Relaxed structures: Cc Cu2SiSe3(010) on Ibam Ba2ZnAs2(010)

3 cells of Cu2SiSe3(010) on 3 of Ba2ZnAs2(010), with [100] along [100]; the film is strained by +4.4% and +2.6% in the plane and −2.5% along its normal. The learned potential PET-MAD placed the film on the substrate, for up to three pairs of terminations. DFT then relaxed up to 6 Å on each side of the interface, with the rest of the substrate held and the rest of the film rigid, and the same atoms of each slab alone.

The interface (48 As, 48 Ba, 48 Cu, 72 Se, 24 Si and 24 Zn atoms), relaxed in r2SCAN+rVV10:
264
Lattice="0 6.8807 0 -19.6289 0 0 0 0 61.44" pbc="T T F"
Ba -16.357 1.462 6.972
Ba -9.814 1.462 6.972
Ba -3.271 1.462 6.972
Ba -13.088 5.43 6.97
Ba -6.545 5.43 6.97
Ba -0.002 5.43 6.97
As -13.086 2.061 7.421
As -6.543 2.061 7.421
As 0 2.061 7.421
As -16.361 4.833 7.42
As -9.819 4.833 7.42
As -3.276 4.833 7.42
Zn -17.99 3.448 8.866
Zn -14.721 3.45 8.867
Zn -11.447 3.448 8.866
Zn -8.178 3.45 8.867
Zn -4.904 3.448 8.866
Zn -1.635 3.45 8.867
As -16.357 2.05 10.252
As -9.814 2.05 10.252
As -3.271 2.05 10.252
As -13.086 4.838 10.253
As -6.543 4.838 10.253
As 0 4.838 10.253
Ba -13.086 1.338 10.709
Ba -6.543 1.338 10.709
Ba 0 1.338 10.709
Ba -16.358 5.554 10.711
Ba -9.816 5.554 10.711
Ba -3.273 5.554 10.711
Ba -16.357 2.097 13.655
Ba -9.814 2.097 13.655
Ba -3.272 2.097 13.655
Ba -13.086 4.784 13.655
Ba -6.543 4.784 13.655
Ba 0 4.784 13.655
As -13.086 1.385 14.078
As -6.543 1.385 14.078
As 0 1.385 14.078
As -16.357 5.495 14.078
As -9.814 5.495 14.078
As -3.272 5.495 14.078
Zn -17.993 0 15.524
Zn -14.722 0 15.524
Zn -11.45 0 15.524
Zn -8.179 0 15.524
Zn -4.907 0 15.524
Zn -1.636 0 15.524
As -16.357 1.385 16.969
As -9.814 1.385 16.969
As -3.272 1.385 16.969
As -13.086 5.495 16.969
As -6.543 5.495 16.969
As 0 5.495 16.969
Ba -13.086 2.097 17.393
Ba -6.543 2.097 17.393
Ba 0 2.097 17.393
Ba -16.357 4.784 17.393
Ba -9.814 4.784 17.393
Ba -3.272 4.784 17.393
Ba -16.357 1.343 20.373
Ba -9.814 1.343 20.373
Ba -3.272 1.343 20.373
Ba -13.086 5.537 20.373
Ba -6.543 5.537 20.373
Ba 0 5.537 20.373
As -13.086 2.055 20.797
As -6.543 2.055 20.797
As 0 2.055 20.797
As -16.357 4.826 20.797
As -9.814 4.826 20.797
As -3.272 4.826 20.797
Zn -17.993 3.44 22.242
Zn -14.722 3.44 22.242
Zn -11.45 3.44 22.242
Zn -8.179 3.44 22.242
Zn -4.907 3.44 22.242
Zn -1.636 3.44 22.242
As -16.357 2.055 23.688
As -9.814 2.055 23.688
As -3.272 2.055 23.688
As -13.086 4.826 23.688
As -6.543 4.826 23.688
As 0 4.826 23.688
Ba -13.086 1.343 24.111
Ba -6.543 1.343 24.111
Ba 0 1.343 24.111
Ba -16.357 5.537 24.111
Ba -9.814 5.537 24.111
Ba -3.272 5.537 24.111
Ba -9.689 2.251 27.013
Ba -19.603 4.652 27.033
Ba -3.225 2.085 27.077
Ba -6.454 4.761 27.06
Ba -16.358 2.046 27.226
Ba -13.105 4.834 27.184
As -6.472 1.387 27.397
As -3.243 5.429 27.446
As -19.601 1.265 27.48
As -9.841 5.523 27.479
As -16.285 5.465 27.613
As -13.138 1.356 27.656
Zn -8.088 0.046 28.807
Zn -11.254 0.197 28.806
Zn -4.819 6.825 28.91
Zn -1.635 6.756 28.888
Zn -18.051 6.774 28.957
Zn -14.762 0.001 29.222
As -9.7 1.474 30.218
As -0.05 5.232 30.158
As -6.481 5.513 30.241
As -3.223 1.349 30.252
As -16.498 1.3 30.512
Ba -6.498 2.038 30.762
As -13.215 5.481 30.755
Ba -9.596 4.984 30.853
Ba -12.807 2.108 30.956
Ba -16.516 4.765 31.015
Ba -0.074 1.681 31.135
Ba -3.232 4.856 31.093
Cu -16.626 1.397 32.934
Si -13.342 6.001 33.104
Si -0.603 3.992 33.415
Se -4.74 1.613 33.452
Se -17.949 3.632 33.535
Se -7.819 3.56 33.507
Se -11.065 6.124 33.461
Se -1.237 6.259 33.508
Se -14.264 1.186 33.565
Cu -10.05 4.106 34.125
Cu -3.456 6.657 34.202
Si -6.719 1.869 34.606
Se -14.41 4.727 34.811
Se -7.967 0.066 35.176
Cu -16.789 4.954 35.215
Se -17.573 0.365 35.258
Cu -3.586 2.563 35.34
Se -1.274 2.796 35.319
Cu -0.349 0.584 35.374
Cu -13.538 2.585 35.396
Cu -6.884 4.793 35.359
Se -4.499 4.889 35.426
Cu -10.316 0.265 35.467
Se -11.133 2.519 35.471
Cu -13.551 5.417 36.909
Cu -6.958 1.31 36.985
Si -16.952 1.519 37.139
Se -17.569 3.737 37.173
Si -10.466 3.792 37.228
Si -3.845 6.097 37.235
Se -1.374 6.067 37.227
Se -14.525 1.399 37.273
Se -4.537 1.397 37.251
Se -8.001 3.696 37.297
Cu -0.321 3.757 37.27
Se -11.21 5.928 37.301
Se -17.775 0.282 39.074
Cu -10.223 0.252 39.13
Se -7.795 0.258 39.12
Si -0.616 0.363 39.113
Cu -3.68 2.545 39.13
Se -11.232 2.576 39.074
Se -1.252 2.551 39.12
Si -13.702 2.656 39.113
Cu -16.766 4.839 39.13
Se -14.338 4.845 39.12
Si -7.159 4.95 39.113
Se -4.689 4.869 39.074
Se -14.382 1.47 40.929
Se -7.839 3.763 40.929
Se -1.296 6.057 40.929
Cu -16.801 1.484 40.963
Cu -6.989 1.483 41.046
Cu -10.258 3.778 40.963
Cu -0.446 3.776 41.046
Cu -13.532 6.07 41.046
Cu -3.715 6.072 40.963
Se -4.567 1.472 41.08
Se -17.653 3.766 41.08
Se -11.11 6.059 41.08
Se -17.613 0.261 42.888
Se -7.957 0.279 42.934
Cu -0.412 0.255 42.877
Si -10.431 0.366 42.895
Cu -13.498 2.549 42.877
Se -11.07 2.555 42.888
Se -1.414 2.573 42.934
Si -3.889 2.659 42.895
Cu -6.955 4.842 42.877
Se -4.527 4.848 42.888
Se -14.5 4.866 42.934
Si -16.974 4.953 42.895
Cu -16.766 1.398 44.826
Se -14.338 1.405 44.816
Se -4.689 1.429 44.77
Si -7.159 1.51 44.809
Se -17.775 3.723 44.77
Cu -10.223 3.692 44.826
Se -7.795 3.698 44.816
Si -0.616 3.803 44.809
Se -11.232 6.016 44.77
Cu -3.68 5.985 44.826
Se -1.252 5.992 44.816
Si -13.702 6.097 44.809
Se -7.839 0.323 46.625
Se -1.296 2.616 46.625
Se -14.382 4.91 46.625
Cu -10.258 0.338 46.659
Cu -0.446 0.336 46.742
Cu -13.532 2.63 46.742
Cu -3.715 2.631 46.659
Cu -16.801 4.925 46.659
Cu -6.989 4.923 46.742
Se -17.653 0.325 46.776
Se -11.11 2.619 46.776
Se -4.567 4.912 46.776
Se -14.5 1.426 48.629
Cu -6.955 1.402 48.573
Se -4.527 1.408 48.584
Si -16.974 1.512 48.591
Se -17.613 3.701 48.584
Se -7.957 3.72 48.629
Cu -0.412 3.696 48.573
Si -10.431 3.806 48.591
Cu -13.498 5.989 48.573
Se -11.07 5.995 48.584
Se -1.414 6.013 48.629
Si -3.889 6.1 48.591
Se -7.82 0.239 50.475
Se -17.789 0.28 50.456
Si -0.626 0.347 50.514
Se -1.277 2.533 50.475
Si -13.712 2.641 50.514
Se -11.246 2.573 50.456
Se -14.363 4.826 50.475
Si -7.17 4.934 50.514
Se -4.703 4.867 50.456
Cu -10.239 0.216 50.608
Cu -3.696 2.51 50.608
Cu -16.782 4.803 50.608
Se -14.38 1.44 52.305
Se -7.838 3.734 52.305
Se -1.295 6.027 52.305
Cu -16.813 1.45 52.386
Cu -10.27 3.744 52.386
Cu -3.727 6.038 52.386
Cu -7.072 1.388 52.473
Se -4.638 1.418 52.529
Se -17.724 3.712 52.529
Cu -0.529 3.682 52.473
Cu -13.615 5.975 52.473
Se -11.181 6.005 52.529
Cu -0.25 0.814 53.64
Cu -13.336 3.108 53.64
Cu -6.793 5.402 53.64
Si -10.081 0.689 53.686
Si -3.538 2.983 53.686
Si -16.624 5.276 53.686
Se -17.612 0.277 54.353
Se -11.069 2.57 54.353
Se -4.526 4.864 54.353
Se -8.012 0.404 54.474
Se -1.469 2.698 54.474
Se -14.555 4.991 54.474

The strained slab of Cc Cu2SiSe3(010) alone (48 Cu, 72 Se and 24 Si atoms), relaxed in r2SCAN+rVV10:
144
Lattice="0 6.8807 0 -19.6289 0 0 0 0 34.56" pbc="T T F"
Se -4.74 1.544 6.673
Se -17.825 3.838 6.672
Se -11.284 6.13 6.671
Se -14.346 1.429 6.789
Se -7.803 3.722 6.791
Se -1.259 6.017 6.789
Si -6.801 1.848 7.507
Cu -16.605 1.946 7.47
Si -0.258 4.142 7.504
Cu -10.063 4.24 7.471
Si -13.345 6.435 7.503
Cu -3.519 6.534 7.471
Se -7.937 0.258 8.609
Se -1.392 2.553 8.609
Se -14.479 4.847 8.609
Cu -10.366 0.263 8.653
Cu -0.446 0.317 8.732
Cu -13.533 2.611 8.732
Cu -3.821 2.557 8.655
Cu -16.908 4.852 8.654
Cu -6.988 4.903 8.732
Se -17.659 0.305 8.838
Se -11.117 2.598 8.838
Se -4.572 4.891 8.837
Cu -6.989 1.366 10.511
Cu -0.446 3.661 10.513
Cu -13.531 5.954 10.513
Si -17.002 1.511 10.636
Si -10.46 3.804 10.635
Si -3.917 6.098 10.635
Se -14.531 1.436 10.684
Se -4.567 1.409 10.656
Se -17.652 3.702 10.656
Se -7.988 3.729 10.684
Se -11.11 5.995 10.656
Se -1.445 6.023 10.684
Se -17.783 0.288 12.507
Si -0.625 0.368 12.546
Se -11.24 2.582 12.507
Si -13.71 2.662 12.546
Se -4.697 4.875 12.507
Si -7.167 4.956 12.546
Cu -10.232 0.257 12.563
Se -7.804 0.264 12.553
Cu -3.689 2.551 12.563
Se -1.261 2.557 12.553
Cu -16.774 4.844 12.563
Se -14.347 4.851 12.553
Cu -16.809 1.49 14.396
Se -14.391 1.476 14.362
Cu -10.267 3.784 14.396
Se -7.848 3.769 14.362
Cu -3.724 6.077 14.396
Se -1.305 6.063 14.362
Cu -6.997 1.488 14.479
Se -4.576 1.478 14.513
Se -17.662 3.771 14.513
Cu -0.454 3.782 14.479
Cu -13.54 6.076 14.479
Se -11.118 6.065 14.513
Se -17.621 0.267 16.32
Cu -0.421 0.261 16.309
Si -10.44 0.371 16.328
Cu -13.507 2.555 16.309
Se -11.078 2.561 16.32
Si -3.897 2.665 16.328
Cu -6.964 4.848 16.309
Se -4.535 4.854 16.32
Si -16.983 4.959 16.328
Se -7.965 0.285 16.366
Se -1.423 2.579 16.366
Se -14.508 4.872 16.366
Se -14.347 1.41 18.249
Se -4.697 1.435 18.203
Si -7.167 1.515 18.242
Se -17.783 3.728 18.203
Se -7.804 3.704 18.249
Si -0.625 3.809 18.242
Se -11.24 6.022 18.203
Se -1.261 5.997 18.249
Si -13.71 6.102 18.242
Cu -16.774 1.404 18.259
Cu -10.232 3.698 18.259
Cu -3.689 5.991 18.259
Cu -10.267 0.344 20.092
Se -7.848 0.329 20.058
Cu -3.724 2.637 20.092
Se -1.305 2.622 20.058
Cu -16.809 4.931 20.092
Se -14.391 4.916 20.058
Se -17.662 0.331 20.209
Cu -0.454 0.342 20.175
Cu -13.54 2.635 20.175
Se -11.118 2.625 20.209
Cu -6.997 4.929 20.175
Se -4.576 4.918 20.209
Cu -6.964 1.408 22.006
Se -4.535 1.414 22.017
Si -16.983 1.518 22.024
Se -17.621 3.707 22.017
Cu -0.421 3.701 22.006
Si -10.44 3.812 22.024
Cu -13.507 5.995 22.006
Se -11.078 6.001 22.017
Si -3.897 6.105 22.024
Se -14.508 1.432 22.062
Se -7.965 3.725 22.062
Se -1.423 6.019 22.062
Se -7.828 0.245 23.908
Se -17.798 0.285 23.888
Si -0.635 0.353 23.947
Se -1.285 2.538 23.908
Si -13.721 2.647 23.947
Se -11.255 2.579 23.888
Se -14.371 4.832 23.908
Si -7.178 4.94 23.947
Se -4.712 4.872 23.888
Cu -10.247 0.222 24.041
Cu -3.704 2.515 24.041
Cu -16.79 4.809 24.041
Se -14.389 1.446 25.738
Se -7.846 3.74 25.738
Se -1.303 6.033 25.738
Cu -16.821 1.456 25.819
Cu -10.278 3.75 25.819
Cu -3.735 6.043 25.819
Cu -7.08 1.394 25.906
Cu -0.537 3.688 25.906
Cu -13.623 5.981 25.906
Se -4.646 1.424 25.962
Se -17.732 3.717 25.962
Se -11.189 6.011 25.962
Si -10.09 0.695 27.119
Cu -0.259 0.82 27.073
Si -3.547 2.989 27.119
Cu -13.345 3.114 27.073
Si -16.633 5.282 27.119
Cu -6.802 5.407 27.073
Se -17.621 0.282 27.786
Se -11.078 2.576 27.786
Se -4.535 4.87 27.786
Se -8.02 0.41 27.907
Se -1.477 2.704 27.907
Se -14.563 4.997 27.907
